Relaxed surfaces of Be3Rh4 (I4/mmm)

Miller indices refer to the conventional cell with roughly a = 2.7 Å, c = 20.0 Å. A slab's termination, or an adsorbate's site, needn't be the most stable one. Unless it was free, the lattice is the bulk crystal's, which may come from another functional.

A (103) slab (9 Be and 12 Rh atoms), relaxed in RPBE:
21
Lattice="2.7924 0 0 -1.3962 11.0844 0 0 0 21.5867" pbc="T T F"
Be 1.396 5.127 7.464
Rh 0 9.711 7.586
Rh 0 3.376 7.952
Be 1.396 7.979 8.365
Rh 1.396 1.096 8.532
Rh 0 6.165 8.878
Be 1.396 10.399 9.357
Be 1.396 4.287 9.642
Rh 0 8.665 10.131
Rh 0 2.461 10.454
Be 1.396 6.863 10.793
Rh 1.396 0.181 11.133
Rh 0 5.062 11.455
Be 1.396 9.439 11.944
Be 1.396 3.328 12.23
Rh 0 7.562 12.709
Rh 0 1.546 13.054
Be 1.396 5.748 13.222
Rh 0 10.351 13.635
Rh 0 4.016 14
Be 1.396 8.6 14.123

A (103) slab with N added as an adsorbate (18 Be, 1 N and 24 Rh atoms), relaxed in RPBE with the first 22 atoms held:
43
Lattice="5.5849 0 0 -1.3962 11.0844 0 0 0 21.5867" pbc="T T F"
Be 1.396 5.127 6.214
Be 4.189 5.127 6.214
Rh 0 9.711 6.336
Rh 2.792 9.711 6.336
Rh 0 3.376 6.702
Rh 2.792 3.376 6.702
Be 1.396 7.979 7.115
Be 4.189 7.979 7.115
Rh 1.396 1.096 7.282
Rh 4.189 1.096 7.282
Rh 0 6.165 7.628
Rh 2.793 6.165 7.628
Be 1.396 10.399 8.107
Be 4.189 10.399 8.107
Be 1.396 4.287 8.392
Be 4.189 4.287 8.392
Rh 0 8.665 8.881
Rh 2.792 8.665 8.881
Rh 0 2.461 9.204
Rh 2.792 2.461 9.204
Be 1.396 6.863 9.543
Be 4.189 6.863 9.543
Rh 1.397 0.176 9.886
Rh 4.187 0.187 9.867
Rh 0 5.077 10.205
Rh 2.792 5.064 10.196
Be 1.432 9.443 10.685
Be 4.152 9.444 10.685
Be 1.394 3.325 10.968
Be 4.191 3.326 10.97
Rh -0.001 7.59 11.486
Rh 2.792 7.567 11.469
Rh 0.008 1.526 11.804
Rh 2.785 1.523 11.806
Be 1.413 5.745 11.956
Be 4.171 5.746 11.96
Rh 0.001 10.337 12.37
Rh 2.791 10.363 12.356
Rh -0.002 4.007 12.74
Rh 2.793 4.001 12.738
Be 1.531 8.513 13.113
Be 4.054 8.513 13.112
N 0 8.563 13.459

A (103) slab with N added as an adsorbate (18 Be, 1 N and 24 Rh atoms), relaxed in RPBE with the first 22 atoms held:
43
Lattice="5.5849 0 0 -1.3962 11.0844 0 0 0 21.5867" pbc="T T F"
Be 1.396 5.127 6.214
Be 4.189 5.127 6.214
Rh 0 9.711 6.336
Rh 2.792 9.711 6.336
Rh 0 3.376 6.702
Rh 2.792 3.376 6.702
Be 1.396 7.979 7.115
Be 4.189 7.979 7.115
Rh 1.396 1.096 7.282
Rh 4.189 1.096 7.282
Rh 0 6.165 7.628
Rh 2.793 6.165 7.628
Be 1.396 10.399 8.107
Be 4.189 10.399 8.107
Be 1.396 4.287 8.392
Be 4.189 4.287 8.392
Rh 0 8.665 8.881
Rh 2.792 8.665 8.881
Rh 0 2.461 9.204
Rh 2.792 2.461 9.204
Be 1.396 6.863 9.543
Be 4.189 6.863 9.543
Rh 1.397 0.183 9.89
Rh 4.188 0.18 9.862
Rh -0.012 5.072 10.269
Rh 2.804 5.07 10.269
Be 1.404 9.465 10.692
Be 4.181 9.462 10.688
Be 1.395 3.294 10.872
Be 4.19 3.297 10.95
Rh 0.002 7.603 11.443
Rh 2.791 7.596 11.441
Rh 0.024 1.559 11.802
Rh 2.768 1.563 11.798
Be 1.392 5.781 11.987
Be 4.195 5.883 12.242
Rh -0.002 10.359 12.379
Rh 2.794 10.355 12.386
Rh 0.028 3.974 12.82
Rh 2.765 3.978 12.818
Be 1.4 8.607 12.876
Be 4.185 8.608 12.876
N 4.189 4.865 13.644

A (103) slab with O added as an adsorbate (18 Be, 1 O and 24 Rh atoms), relaxed in RPBE with the first 22 atoms held:
43
Lattice="5.5849 0 0 -1.3962 11.0844 0 0 0 21.5867" pbc="T T F"
Be 1.396 5.127 6.214
Be 4.189 5.127 6.214
Rh 0 9.711 6.336
Rh 2.792 9.711 6.336
Rh 0 3.376 6.702
Rh 2.792 3.376 6.702
Be 1.396 7.979 7.115
Be 4.189 7.979 7.115
Rh 1.396 1.096 7.282
Rh 4.189 1.096 7.282
Rh 0 6.165 7.628
Rh 2.793 6.165 7.628
Be 1.396 10.399 8.107
Be 4.189 10.399 8.107
Be 1.396 4.287 8.392
Be 4.189 4.287 8.392
Rh 0 8.665 8.881
Rh 2.792 8.665 8.881
Rh 0 2.461 9.204
Rh 2.792 2.461 9.204
Be 1.396 6.863 9.543
Be 4.189 6.863 9.543
Rh 1.397 0.181 9.885
Rh 4.188 0.178 9.89
Rh 0 5.054 10.203
Rh 2.793 5.059 10.196
Be 1.419 9.433 10.704
Be 4.165 9.433 10.704
Be 1.398 3.322 10.981
Be 4.187 3.326 10.981
Rh 0 7.567 11.396
Rh 2.792 7.573 11.529
Rh 0.008 1.54 11.792
Rh 2.784 1.536 11.795
Be 4.164 5.74 11.95
Be 1.42 5.74 11.951
Rh -0.001 10.373 12.326
Rh 2.792 10.307 12.381
Rh -0.001 4.021 12.747
Rh 2.793 4.009 12.75
Be 1.387 8.51 13.136
Be 4.198 8.508 13.136
O 0 8.53 13.779
